Relaxed surfaces of TaSe2 (P-3m1)

Miller indices refer to the conventional cell with roughly a = 3.5 Å, c = 6.3 Å. A slab's termination, or an adsorbate's site, needn't be the most stable one. Unless it was free, the lattice is the bulk crystal's, which may come from another functional.

A (0001) slab (4 Se and 2 Ta atoms), relaxed in RPBE:
6
Lattice="3.4848 0 0 -1.7424 3.0179 0 0 0 24.5245" pbc="T T F"
Se 1.742 1.006 6.336
Ta 0 0 8.009
Se 0 2.012 9.683
Se 1.742 1.006 14.842
Ta 0 0 16.515
Se 0 2.012 18.189

A (0001) slab with O added as an adsorbate (1 O, 12 Se and 6 Ta atoms), relaxed in RPBE with the first 9 atoms held:
19
Lattice="0 6.0358 0 -5.2272 3.0179 0 0 0 24.5245" pbc="T T F"
Se -1.742 1.006 5.086
Se -3.485 4.024 5.086
Se 0 4.024 5.086
Ta 0 0 6.759
Ta -1.742 3.018 6.759
Ta -3.485 6.036 6.759
Se -3.485 2.012 8.433
Se 0 2.012 8.433
Se -1.742 5.03 8.433
Se -3.485 4.045 13.581
Se -0.035 3.983 13.581
Se -1.707 7.001 13.581
Ta -1.824 2.951 15.267
Ta -3.485 6.11 15.268
Ta -5.145 8.986 15.267
Se 0 1.991 16.902
Se -1.742 5.009 16.902
Se -3.485 8.028 17.004
O -3.485 8.026 18.679

A (0001) slab (12 Se and 6 Ta atoms), relaxed in RPBE with the first 9 atoms held:
18
Lattice="0 6.0358 0 -5.2272 3.0179 0 0 0 24.5245" pbc="T T F"
Se -1.742 1.006 5.086
Se -3.485 4.024 5.086
Se 0 4.024 5.086
Ta 0 0 6.759
Ta -1.742 3.018 6.759
Ta -3.485 6.036 6.759
Se -3.485 2.012 8.433
Se 0 2.012 8.433
Se -1.742 5.03 8.433
Se -3.485 4.006 13.565
Se 0 4.005 13.565
Se -1.742 7.023 13.565
Ta -1.745 2.998 15.238
Ta -3.485 6.02 15.238
Ta -5.225 9.034 15.238
Se 0 1.994 16.912
Se -1.742 5.011 16.912
Se -3.485 8.029 16.914

A (0001) slab with O2H added as an adsorbate (1 H, 2 O, 12 Se and 6 Ta atoms), relaxed in RPBE with the first 9 atoms held:
21
Lattice="0 6.0358 0 -5.2272 3.0179 0 0 0 24.5245" pbc="T T F"
Se -1.742 1.006 5.086
Se -3.485 4.024 5.086
Se 0 4.024 5.086
Ta 0 0 6.759
Ta -1.742 3.018 6.759
Ta -3.485 6.036 6.759
Se -3.485 2.012 8.433
Se 0 2.012 8.433
Se -1.742 5.03 8.433
Se -1.732 1.137 13.504
Se -3.502 4.193 13.476
Se -0.042 4.156 13.503
Ta -5.181 3.148 15.181
Ta -1.823 3.15 15.18
Ta -3.501 6.216 15.183
Se -3.496 2.129 16.847
Se -0.025 2.159 16.833
Se -1.752 5.176 16.834
O -3.433 7.683 19.059
O -3.364 2.78 19.893
H -4.305 2.94 20.123
